Relaxed structures: Pm-3n Mo3Ge(100) on P6/mmm TiB2(10-12)

4 cells of Mo3Ge(100) on 5 of TiB2(10-12), with [011] along [4-2-2-3]; the film is strained by −1.4% and −3.0% in the plane and +1.3% along its normal. The learned potential PET-MAD placed the film on the substrate, for up to three pairs of terminations. DFT then relaxed up to 6 Å on each side of the interface, with the rest of the substrate held and the rest of the film rigid, and the same atoms of each slab alone.

The interface (80 B, 20 Ge, 60 Mo and 40 Ti atoms), relaxed in r2SCAN+rVV10:
200
Lattice="3.0264 6.1514 0 -12.1057 6.1514 0 0 0 35.84" pbc="T T F"
B -6.052 4.304 6.583
B -3.025 4.304 6.583
B 0.001 4.304 6.583
B -9.078 10.455 6.583
B -6.052 10.455 6.583
B -7.565 5.074 6.87
B -4.539 5.074 6.87
B -1.512 5.074 6.87
B 1.514 5.074 6.87
B -7.565 11.226 6.87
Ti -4.54 2.868 7.288
Ti -1.513 2.868 7.288
Ti -10.592 9.019 7.288
Ti -7.566 9.019 7.288
Ti -4.54 9.019 7.288
B -10.592 6.627 7.694
B -7.566 6.627 7.694
B -4.539 6.626 7.694
B -1.513 6.627 7.694
B 1.513 6.626 7.694
B 0 1.223 8.126
B -9.08 7.374 8.126
B -6.053 7.374 8.126
B -3.027 7.374 8.126
B -0.001 7.374 8.126
Ti -9.079 5.091 8.683
Ti -6.053 5.091 8.683
Ti -3.027 5.091 8.683
Ti 0 5.091 8.683
Ti -9.08 11.242 8.683
B -3.027 2.712 9.113
B 0 2.712 9.113
B -9.079 8.863 9.113
B -6.053 8.863 9.113
B -3.027 8.863 9.113
B -4.54 3.469 9.565
B -1.514 3.469 9.565
B 1.513 3.469 9.565
B -7.567 9.621 9.565
B -4.54 9.621 9.565
Ti -1.514 1.142 10.016
Ti -10.593 7.293 10.016
Ti -7.566 7.293 10.016
Ti -4.54 7.293 10.016
Ti -1.514 7.293 10.016
B -7.566 4.961 10.484
B -4.54 4.961 10.484
B -1.513 4.961 10.484
B 1.513 4.961 10.484
B -7.566 11.113 10.484
B -9.08 5.706 10.938
B -6.053 5.706 10.938
B -3.027 5.706 10.938
B -0.001 5.706 10.938
B -9.08 11.858 10.938
Ti -6.053 3.369 11.389
Ti -3.026 3.369 11.389
Ti 0 3.369 11.389
Ti -9.079 9.52 11.389
Ti -6.053 9.52 11.389
B 0.002 1.049 11.847
B -9.078 7.195 11.845
B -6.053 7.189 11.849
B -3.026 7.191 11.852
B 0.001 7.198 11.852
B -1.515 1.791 12.304
B -10.591 7.945 12.305
B -7.569 7.935 12.306
B -4.542 7.93 12.308
B -1.513 7.938 12.31
Ti -10.593 5.616 12.765
Ti -7.565 5.6 12.776
Ti -4.544 5.601 12.779
Ti -1.514 5.622 12.77
Ti 1.517 5.622 12.771
B -4.542 3.27 13.222
B -1.509 3.286 13.203
B 1.522 3.292 13.218
B -7.566 9.428 13.215
B -4.539 9.417 13.218
B -6.057 4.003 13.68
B -3.033 4.016 13.668
B 0.011 4.043 13.665
B -9.076 10.194 13.68
B -6.056 10.162 13.669
Ti -0.005 1.719 14.121
Ti -9.075 7.849 14.117
Ti -6.043 7.806 14.132
Ti -3.035 7.827 14.141
Ti -3.023 1.707 14.157
B -9.089 5.487 14.609
B -6.056 5.454 14.639
B -3.023 5.487 14.617
B 0.014 5.529 14.614
B -9.081 11.69 14.622
B -10.601 6.278 15.05
B -7.571 6.189 15.055
B -4.541 6.187 15.1
B -1.51 6.256 15.06
B 1.508 6.285 15.09
Ti -1.503 3.948 15.412
Ti -7.6 3.879 15.474
Ti -4.527 3.903 15.484
Ti 1.533 3.976 15.493
Ti -7.547 10.079 15.48
B -7.558 7.707 15.845
B -10.573 7.807 15.921
B -1.53 1.687 15.984
B -4.548 7.697 15.961
B -1.51 7.773 15.968
B 0.021 2.427 16.277
B -6.057 8.4 16.37
B -3.077 8.491 16.358
B -9.022 8.562 16.368
B -3.013 2.39 16.563
Ti -0.033 0.246 16.908
Ti -9.141 6.19 16.851
Ti -2.963 6.152 16.884
Ti -0.021 6.22 16.881
Ti -6.002 6.057 16.984
Mo -0.93 3.594 17.96
Mo -7.545 7.935 18.004
Mo -10.553 8.779 17.983
Mo -1.776 8.303 18.141
Mo -4.607 8.601 18.085
Mo -8.459 10.323 18.106
Mo 1.432 5.178 19.241
Mo -8.271 5.172 19.27
Ge -1.282 5.904 19.273
Mo -2.414 1.635 19.352
Mo -3.216 4.061 19.393
Ge -5.827 4.366 19.385
Ge 0.118 1.132 19.479
Mo -3.926 6.524 19.492
Mo -9.363 7.417 19.775
Ge -6.649 9.316 19.751
Mo -6.454 6.806 20.384
Mo -0.463 3.58 20.539
Mo -7.97 11.351 20.637
Mo -2.02 8.232 20.667
Ge -2.723 2.856 21.821
Ge 1.833 4.362 21.796
Mo -0.854 0.906 21.914
Mo -6.844 4.051 21.93
Mo -4.612 4.806 21.909
Mo -2.344 5.552 21.867
Ge -8.71 5.953 21.905
Mo -0.097 6.301 21.854
Ge -4.277 7.527 21.889
Mo -10.7 7.864 22.015
Mo -8.39 8.603 21.994
Mo -6.107 9.478 22.112
Mo -0.46 3.65 23.104
Mo -6.486 6.736 23.083
Mo -1.96 8.252 23.148
Mo -8.041 11.34 23.139
Ge 0.298 1.341 24.397
Mo -2.352 1.726 24.397
Mo -3.106 4.036 24.396
Ge -5.755 4.417 24.397
Mo -8.405 4.802 24.397
Mo 1.433 5.574 24.396
Ge -1.216 5.955 24.397
Mo -3.865 6.34 24.397
Mo -9.159 7.112 24.396
Mo -4.62 8.65 24.396
Ge -7.268 9.03 24.397
Mo -9.918 9.416 24.397
Mo -0.457 3.649 25.677
Mo -6.51 6.724 25.677
Mo -1.97 8.262 25.677
Mo -8.023 11.338 25.677
Ge -2.726 2.878 26.795
Ge 1.814 4.416 26.795
Ge -8.778 5.954 26.795
Ge -4.239 7.492 26.795
Mo -0.833 0.957 26.853
Mo -6.886 4.033 26.853
Mo -4.627 4.798 26.851
Mo -2.346 5.571 26.853
Mo -0.087 6.336 26.851
Mo -10.68 7.873 26.851
Mo -8.399 8.646 26.853
Mo -6.14 9.411 26.851
Mo -0.457 3.649 28.271
Mo -6.51 6.725 28.271
Mo -1.97 8.263 28.271
Mo -8.023 11.338 28.271
Mo -2.348 1.727 29.125
Mo -3.102 4.024 29.122
Mo -8.401 4.802 29.125
Mo 1.438 5.562 29.122
Mo -3.861 6.34 29.125
Mo -9.155 7.1 29.122
Mo -4.615 8.638 29.122
Mo -9.914 9.416 29.125
Ge 0.3 1.343 29.344
Ge -5.753 4.418 29.344
Ge -1.214 5.956 29.344
Ge -7.267 9.032 29.344

The strained slab of Pm-3n Mo3Ge(100) alone (20 Ge and 60 Mo atoms), relaxed in r2SCAN+rVV10:
80
Lattice="3.0264 6.1514 0 -12.1057 6.1514 0 0 0 25.6" pbc="T T F"
Mo -0.497 3.578 7.288
Mo -6.578 6.649 7.29
Mo -1.929 8.216 7.289
Mo -7.951 11.306 7.289
Ge 0.298 1.286 8.163
Ge -5.749 4.362 8.155
Ge -1.212 5.897 8.159
Ge -7.265 8.977 8.166
Mo -2.349 1.682 8.43
Mo -3.103 3.964 8.426
Mo -8.4 4.76 8.43
Mo 1.437 5.502 8.42
Mo -3.86 6.298 8.423
Mo -9.155 7.04 8.431
Mo -4.616 8.576 8.418
Mo -9.914 9.373 8.417
Mo -0.454 3.592 9.621
Mo -6.507 6.667 9.624
Mo -1.97 8.207 9.622
Mo -8.023 11.284 9.623
Mo -0.819 0.9 10.832
Mo -6.871 3.976 10.832
Mo -4.632 4.748 10.831
Mo -2.333 5.513 10.832
Mo -0.092 6.286 10.833
Mo -10.685 7.824 10.833
Mo -8.385 8.589 10.834
Mo -6.144 9.362 10.833
Ge -2.725 2.824 10.885
Ge 1.814 4.362 10.876
Ge -8.778 5.899 10.888
Ge -4.238 7.438 10.878
Mo -0.452 3.594 12.148
Mo -6.505 6.67 12.148
Mo -1.971 8.204 12.148
Mo -8.026 11.279 12.148
Ge 0.301 1.285 13.357
Mo -2.348 1.67 13.357
Mo -3.103 3.98 13.357
Ge -5.752 4.36 13.357
Mo -8.401 4.746 13.357
Mo 1.437 5.517 13.357
Ge -1.212 5.898 13.357
Mo -3.862 6.284 13.357
Mo -9.156 7.055 13.357
Mo -4.616 8.593 13.357
Ge -7.265 8.974 13.357
Mo -9.915 9.359 13.357
Mo -0.454 3.592 14.637
Mo -6.507 6.668 14.637
Mo -1.967 8.206 14.637
Mo -8.02 11.281 14.637
Mo -0.83 0.9 15.813
Ge -2.722 2.822 15.755
Mo -6.883 3.976 15.813
Ge 1.818 4.36 15.755
Mo -4.623 4.741 15.811
Mo -2.343 5.514 15.813
Ge -8.775 5.897 15.755
Mo -0.084 6.279 15.811
Ge -4.235 7.435 15.755
Mo -10.676 7.817 15.811
Mo -8.396 8.59 15.813
Mo -6.137 9.355 15.811
Mo -0.453 3.592 17.231
Mo -6.506 6.668 17.231
Mo -1.967 8.206 17.231
Mo -8.019 11.282 17.231
Mo -2.345 1.67 18.085
Mo -3.098 3.968 18.082
Mo -8.397 4.746 18.085
Mo 1.441 5.505 18.082
Mo -3.858 6.284 18.085
Mo -9.151 7.043 18.082
Mo -4.611 8.581 18.082
Mo -9.911 9.359 18.085
Ge 0.303 1.286 18.304
Ge -5.75 4.362 18.304
Ge -1.21 5.899 18.304
Ge -7.263 8.975 18.304

The interface (80 B, 20 Ge, 60 Mo and 40 Ti atoms), relaxed in r2SCAN+rVV10:
200
Lattice="3.0264 6.1514 0 -12.1057 6.1514 0 0 0 35.84" pbc="T T F"
Ti -0.001 0.588 6.745
Ti -9.081 6.739 6.745
Ti -6.054 6.739 6.745
Ti -3.028 6.74 6.745
Ti -0.001 6.739 6.745
B -6.053 4.386 7.181
B -3.026 4.386 7.181
B 0 4.386 7.181
B -9.079 10.537 7.181
B -6.053 10.537 7.181
B -7.566 5.12 7.43
B -4.539 5.12 7.43
B -1.513 5.12 7.43
B 1.514 5.12 7.43
B -7.566 11.271 7.43
Ti -4.541 2.854 8.038
Ti -1.514 2.854 8.038
Ti -10.594 9.005 8.038
Ti -7.567 9.005 8.038
Ti -4.541 9.005 8.038
B -10.593 6.634 8.464
B -7.567 6.634 8.464
B -4.54 6.634 8.464
B -1.514 6.634 8.464
B 1.513 6.634 8.464
B -0.001 1.237 8.921
B -9.08 7.388 8.921
B -6.054 7.388 8.921
B -3.027 7.388 8.921
B -0.001 7.388 8.921
Ti -9.079 5.062 9.425
Ti -6.053 5.062 9.425
Ti -3.026 5.062 9.425
Ti 0 5.062 9.425
Ti -9.079 11.213 9.425
B -3.027 2.722 9.868
B 0 2.721 9.868
B -9.079 8.873 9.868
B -6.053 8.873 9.868
B -3.027 8.873 9.868
B -4.54 3.473 10.304
B -1.514 3.473 10.304
B 1.513 3.473 10.304
B -7.566 9.624 10.304
B -4.54 9.624 10.304
Ti -1.513 1.133 10.764
Ti -10.593 7.285 10.764
Ti -7.566 7.285 10.764
Ti -4.54 7.285 10.764
Ti -1.513 7.285 10.764
B -7.566 4.958 11.23
B -4.54 4.958 11.23
B -1.513 4.958 11.23
B 1.513 4.958 11.23
B -7.566 11.109 11.23
B -9.079 5.7 11.677
B -6.053 5.7 11.677
B -3.026 5.7 11.677
B 0 5.7 11.677
B -9.079 11.851 11.677
Ti -6.052 3.362 12.129
Ti -3.03 3.365 12.14
Ti -0.003 3.361 12.135
Ti -9.076 9.508 12.127
Ti -6.054 9.513 12.142
B 0.001 1.032 12.602
B -9.076 7.177 12.603
B -6.053 7.183 12.595
B -3.025 7.187 12.591
B -0.002 7.189 12.601
B -4.542 7.928 13.042
B -1.517 7.933 13.05
B -1.517 1.78 13.056
B -10.593 7.92 13.052
B -7.564 7.921 13.052
Ti -10.585 5.603 13.534
Ti -7.558 5.598 13.526
Ti -4.545 5.602 13.507
Ti -1.532 5.603 13.514
Ti 1.515 5.612 13.502
B 1.516 3.264 13.924
B -4.533 9.417 13.939
B -4.54 3.268 13.97
B -1.526 3.262 13.981
B -7.561 9.412 13.962
B -6.04 4.021 14.396
B -3.039 4.011 14.434
B -0.027 4.021 14.392
B -9.072 10.183 14.377
B -6.045 10.165 14.423
Ti -3.03 1.684 14.899
Ti 0.009 1.685 14.897
Ti -9.062 7.797 14.902
Ti -6.064 7.82 14.888
Ti -3.03 7.833 14.882
B -3.06 5.503 15.325
B -0.01 5.526 15.297
B -9.065 5.469 15.447
B -6.059 5.484 15.354
B -9.063 11.666 15.368
B -4.589 6.256 15.785
B -1.551 6.258 15.774
B 1.541 6.266 15.815
B -10.583 6.213 15.899
B -7.541 6.184 15.948
Ti 1.487 3.945 16.034
Ti -7.479 3.857 16.143
Ti -7.611 10.045 16.197
Ti -4.528 3.913 16.293
Ti -1.555 3.935 16.288
B -10.58 7.779 16.74
B -4.556 7.774 16.668
B -1.545 7.769 16.727
B -1.472 1.61 16.823
B -7.478 7.733 16.811
B -9 8.472 17.01
B -3.054 8.535 17.148
B -3.045 2.299 17.189
B 0.037 2.401 17.201
B -6.027 8.595 17.167
Mo -3.191 6.229 17.526
Mo -0.016 6.219 17.463
Mo -8.891 4.891 17.936
Mo -10.231 9.518 18.296
Ge -3.217 3.942 18.884
Mo -5.936 4.311 19.018
Mo -7.515 8.962 19.005
Mo -6.694 6.645 19.074
Mo -1.954 8.159 19.15
Ge -4.778 8.598 19.194
Mo 0.116 1.29 19.265
Ge -9.345 7.066 19.32
Mo -0.613 3.588 19.365
Mo -8.195 11.289 19.375
Ge 1.309 5.548 19.514
Mo -1.429 5.791 19.615
Mo -2.509 1.735 20.348
Mo -4.046 6.259 20.313
Mo -8.56 4.723 20.454
Mo -10.066 9.323 20.655
Ge -6.283 5.5 21.628
Mo -4.408 3.606 21.668
Mo -8.167 7.409 21.729
Mo -5.905 8.191 21.68
Mo -3.654 8.972 21.693
Ge -7.774 10.096 21.735
Ge -0.267 2.407 21.775
Mo -2.185 4.347 21.795
Mo 2.407 5.878 21.846
Mo -10.436 6.637 21.774
Ge -1.777 7.099 21.794
Mo 0.117 5.103 21.85
Mo -2.526 1.664 22.921
Mo -4.051 6.271 22.909
Mo -8.537 4.724 22.982
Mo -10.061 9.333 23.061
Mo 0.135 1.264 24.237
Mo -0.619 3.573 24.237
Ge -3.268 3.954 24.237
Mo -5.918 4.339 24.237
Ge 1.272 5.492 24.237
Mo -1.378 5.877 24.237
Mo -6.672 6.649 24.237
Ge -9.321 7.03 24.237
Mo -2.132 8.187 24.237
Ge -4.781 8.568 24.237
Mo -7.431 8.953 24.237
Mo -8.185 11.262 24.237
Mo -2.51 1.648 25.517
Mo -8.563 4.724 25.517
Mo -4.023 6.261 25.517
Mo -10.076 9.337 25.517
Ge -0.238 2.416 26.635
Ge -6.291 5.491 26.635
Ge -1.752 7.029 26.635
Ge -7.804 10.105 26.635
Mo -4.399 3.57 26.694
Mo -2.14 4.335 26.692
Mo 0.141 5.108 26.694
Mo 2.4 5.873 26.692
Mo -10.452 6.645 26.694
Mo -8.193 7.41 26.692
Mo -5.912 8.183 26.694
Mo -3.653 8.948 26.692
Mo -2.509 1.648 28.111
Mo -8.562 4.724 28.111
Mo -4.023 6.262 28.111
Mo -10.075 9.338 28.111
Mo 0.139 1.264 28.965
Mo -0.615 3.561 28.963
Mo -5.914 4.339 28.965
Mo -1.374 5.877 28.965
Mo -6.668 6.637 28.963
Mo -2.128 8.175 28.963
Mo -7.427 8.953 28.965
Mo -8.181 11.251 28.963
Ge -3.266 3.955 29.184
Ge 1.273 5.493 29.184
Ge -9.319 7.031 29.184
Ge -4.779 8.569 29.184

The interface (80 B, 20 Ge, 60 Mo and 40 Ti atoms), relaxed in r2SCAN+rVV10:
200
Lattice="3.0264 6.1514 0 -12.1057 6.1514 0 0 0 35.84" pbc="T T F"
Ti -0.001 0.588 6.514
Ti -9.081 6.739 6.514
Ti -6.054 6.739 6.514
Ti -3.028 6.74 6.514
Ti -0.001 6.739 6.514
B -6.053 4.386 6.95
B -3.026 4.386 6.95
B 0 4.386 6.95
B -9.079 10.537 6.95
B -6.053 10.537 6.95
B -7.566 5.12 7.199
B -4.539 5.12 7.199
B -1.513 5.12 7.199
B 1.514 5.12 7.199
B -7.566 11.271 7.199
Ti -4.541 2.854 7.807
Ti -1.514 2.854 7.807
Ti -10.594 9.005 7.807
Ti -7.567 9.005 7.807
Ti -4.541 9.005 7.807
B -10.593 6.634 8.233
B -7.567 6.634 8.233
B -4.54 6.634 8.233
B -1.514 6.634 8.233
B 1.513 6.634 8.233
B -0.001 1.237 8.69
B -9.08 7.388 8.69
B -6.054 7.388 8.69
B -3.027 7.388 8.69
B -0.001 7.388 8.69
Ti -9.079 5.062 9.194
Ti -6.053 5.062 9.194
Ti -3.026 5.062 9.194
Ti 0 5.062 9.194
Ti -9.079 11.213 9.194
B -3.027 2.722 9.637
B 0 2.721 9.637
B -9.079 8.873 9.637
B -6.053 8.873 9.637
B -3.027 8.873 9.637
B -4.54 3.473 10.073
B -1.514 3.473 10.073
B 1.513 3.473 10.073
B -7.566 9.624 10.073
B -4.54 9.624 10.073
Ti -1.513 1.133 10.533
Ti -10.593 7.285 10.533
Ti -7.566 7.285 10.533
Ti -4.54 7.285 10.533
Ti -1.513 7.285 10.533
B -7.566 4.958 10.999
B -4.54 4.958 10.999
B -1.513 4.958 10.999
B 1.513 4.958 10.999
B -7.566 11.109 10.999
B -9.079 5.7 11.446
B -6.053 5.7 11.446
B -3.026 5.7 11.446
B 0 5.7 11.446
B -9.079 11.851 11.446
Ti -6.063 3.369 11.915
Ti -3.028 3.37 11.902
Ti 0.002 3.358 11.892
Ti -9.072 9.505 11.906
Ti -6.049 9.513 11.925
B 0 7.193 12.348
B 0.007 1.032 12.353
B -9.072 7.178 12.377
B -6.054 7.182 12.386
B -3.031 7.195 12.367
B -1.51 1.783 12.8
B -10.586 7.924 12.811
B -7.564 7.92 12.84
B -4.546 7.938 12.838
B -1.523 7.944 12.81
Ti -1.517 5.604 13.248
Ti -10.581 5.592 13.295
Ti -7.56 5.601 13.339
Ti -4.55 5.609 13.288
Ti 1.513 5.598 13.259
B -4.545 3.285 13.747
B -1.508 3.279 13.72
B 1.516 3.266 13.714
B -7.563 9.409 13.751
B -4.539 9.424 13.777
B -0.004 4.025 14.145
B -6.053 4.035 14.228
B -3.026 4.028 14.179
B -9.082 10.171 14.174
B -6.056 10.17 14.233
Ti -3.008 1.691 14.58
Ti 0.004 1.66 14.611
Ti -9.093 7.813 14.682
Ti -6.04 7.826 14.706
Ti -3.026 7.839 14.668
B 0.008 5.508 15.05
B -3.019 5.524 15.058
B -9.075 11.653 15.124
B -9.101 5.499 15.211
B -6.053 5.505 15.207
B 1.501 6.232 15.512
B -1.466 6.271 15.452
B -10.608 6.24 15.613
B -4.535 6.247 15.605
B -7.577 6.204 15.757
Ti 1.491 3.954 15.921
Ti -7.57 3.891 16.048
Ti -4.53 3.945 16.044
Ti -1.504 3.961 16.014
Ti -7.6 10.014 15.974
B -1.52 1.586 16.336
B -1.433 7.788 16.328
B -10.626 7.811 16.417
B -7.6 7.7 16.62
B -4.476 7.733 16.557
B -0.058 2.331 16.722
B -2.977 2.334 16.757
B -9.149 8.614 16.822
B -6.075 8.408 17.043
B -2.913 8.505 17.012
Mo -2.796 6.255 17.202
Mo -7.381 5.751 18.17
Ge 1.154 5.798 18.16
Mo -6.637 10.872 18.341
Ge -3.232 4.133 18.395
Mo -1.529 2.185 18.523
Mo 0.795 3.189 18.497
Mo -5.013 6.314 18.467
Ge -9.522 7.339 18.501
Mo -1.075 7.737 18.532
Mo -8.979 10.197 18.514
Ge -4.768 9.077 18.572
Mo -5.567 3.634 19.33
Mo -7.144 8.22 19.272
Mo -1.096 5.117 19.398
Mo -11.758 6.577 19.485
Mo -3.786 5.472 20.825
Ge -6.42 5.881 20.799
Mo -4.554 7.788 20.849
Ge -0.358 2.792 20.855
Mo -3.029 3.163 20.874
Mo 1.52 4.726 20.865
Mo -9.023 6.278 20.868
Mo 0.751 6.993 20.866
Ge -1.928 7.388 20.909
Mo -9.769 8.581 20.867
Mo -5.242 10.124 20.883
Ge -7.874 10.491 20.865
Mo -5.653 3.587 22.016
Mo -1.12 5.077 22.032
Mo -11.704 6.65 22.03
Mo -7.144 8.175 21.995
Mo -1.488 2.406 23.325
Mo 0.783 3.174 23.325
Ge -3.377 4.329 23.326
Mo -7.541 5.482 23.325
Ge 1.163 5.867 23.326
Mo -5.27 6.25 23.325
Mo -3.002 7.02 23.325
Ge -9.429 7.405 23.326
Mo -0.73 7.788 23.325
Ge -4.89 8.943 23.326
Mo -9.054 10.095 23.325
Mo -6.783 10.864 23.325
Mo -5.647 3.56 24.55
Mo -1.108 5.098 24.55
Mo -11.7 6.636 24.55
Mo -7.161 8.174 24.55
Ge -0.35 2.792 25.762
Mo -3.004 3.193 25.835
Mo 1.535 4.731 25.835
Mo -3.751 5.468 25.835
Ge -6.403 5.868 25.762
Mo -9.057 6.269 25.835
Mo 0.789 7.005 25.835
Ge -1.863 7.405 25.762
Mo -4.518 7.807 25.835
Mo -9.803 8.543 25.835
Mo -5.264 10.081 25.835
Ge -7.916 10.481 25.762
Mo -5.648 3.56 27.036
Mo -1.109 5.098 27.036
Mo -11.701 6.636 27.036
Mo -7.162 8.174 27.036
Mo -1.488 2.404 28.184
Mo 0.774 3.183 28.182
Mo -7.541 5.48 28.184
Mo -5.279 6.258 28.182
Mo -3.001 7.018 28.184
Mo -0.74 7.796 28.182
Mo -9.054 10.094 28.184
Mo -6.793 10.872 28.182
Ge -3.384 4.336 28.631
Ge 1.156 5.874 28.631
Ge -9.436 7.412 28.631
Ge -4.897 8.949 28.631
Mo -5.652 3.541 29.379
Mo -1.112 5.079 29.379
Mo -11.704 6.617 29.379
Mo -7.165 8.155 29.379

The strained slab of Pm-3n Mo3Ge(100) alone (20 Ge and 60 Mo atoms), relaxed in r2SCAN+rVV10:
80
Lattice="3.0264 6.1514 0 -12.1057 6.1514 0 0 0 25.6" pbc="T T F"
Ge -3.379 4.326 7.186
Ge 1.16 5.864 7.186
Ge -9.433 7.402 7.186
Ge -4.893 8.939 7.186
Mo -1.496 2.401 7.457
Mo 0.79 3.175 7.457
Mo -7.549 5.477 7.457
Mo -5.263 6.25 7.457
Mo -3.009 7.015 7.457
Mo -0.723 7.788 7.457
Mo -9.062 10.091 7.457
Mo -6.776 10.864 7.457
Mo -5.649 3.557 8.314
Mo -1.109 5.095 8.314
Mo -11.702 6.632 8.314
Mo -7.162 8.171 8.313
Ge -0.353 2.789 9.811
Mo -3.009 3.185 9.769
Mo 1.53 4.723 9.769
Mo -3.749 5.468 9.769
Ge -6.406 5.864 9.811
Mo -9.062 6.261 9.769
Mo 0.791 7.005 9.769
Ge -1.866 7.402 9.811
Mo -4.523 7.798 9.769
Mo -9.802 8.543 9.769
Mo -5.262 10.081 9.769
Ge -7.919 10.478 9.811
Mo -5.649 3.558 10.937
Mo -1.109 5.095 10.937
Mo -11.702 6.633 10.937
Mo -7.162 8.171 10.937
Mo -1.49 2.404 12.25
Mo -7.543 5.479 12.25
Mo -3.003 7.017 12.25
Mo -9.056 10.093 12.25
Mo 0.782 3.172 12.251
Ge -3.378 4.327 12.252
Ge 1.162 5.864 12.252
Mo -5.271 6.248 12.251
Ge -9.431 7.402 12.252
Mo -0.732 7.785 12.251
Ge -4.891 8.94 12.252
Mo -6.784 10.861 12.251
Mo -5.649 3.558 13.475
Mo -1.109 5.096 13.475
Mo -11.702 6.634 13.475
Mo -7.162 8.171 13.475
Ge -0.351 2.789 14.688
Ge -6.404 5.865 14.688
Ge -1.864 7.403 14.688
Ge -7.917 10.479 14.688
Mo -3.006 3.191 14.761
Mo 1.534 4.729 14.761
Mo -3.752 5.465 14.761
Mo -9.059 6.266 14.761
Mo 0.788 7.003 14.761
Mo -4.519 7.804 14.761
Mo -9.805 8.541 14.761
Mo -5.265 10.079 14.761
Mo -5.65 3.558 15.961
Mo -1.11 5.096 15.961
Mo -11.703 6.633 15.961
Mo -7.163 8.171 15.961
Mo -1.489 2.402 17.109
Mo 0.772 3.18 17.107
Mo -7.542 5.478 17.109
Mo -5.281 6.256 17.107
Mo -3.003 7.015 17.109
Mo -0.741 7.794 17.107
Mo -9.055 10.091 17.109
Mo -6.794 10.87 17.107
Ge -3.385 4.333 17.557
Ge 1.155 5.871 17.557
Ge -9.438 7.409 17.557
Ge -4.898 8.947 17.557
Mo -5.653 3.539 18.304
Mo -1.113 5.077 18.304
Mo -11.706 6.615 18.304
Mo -7.166 8.152 18.304
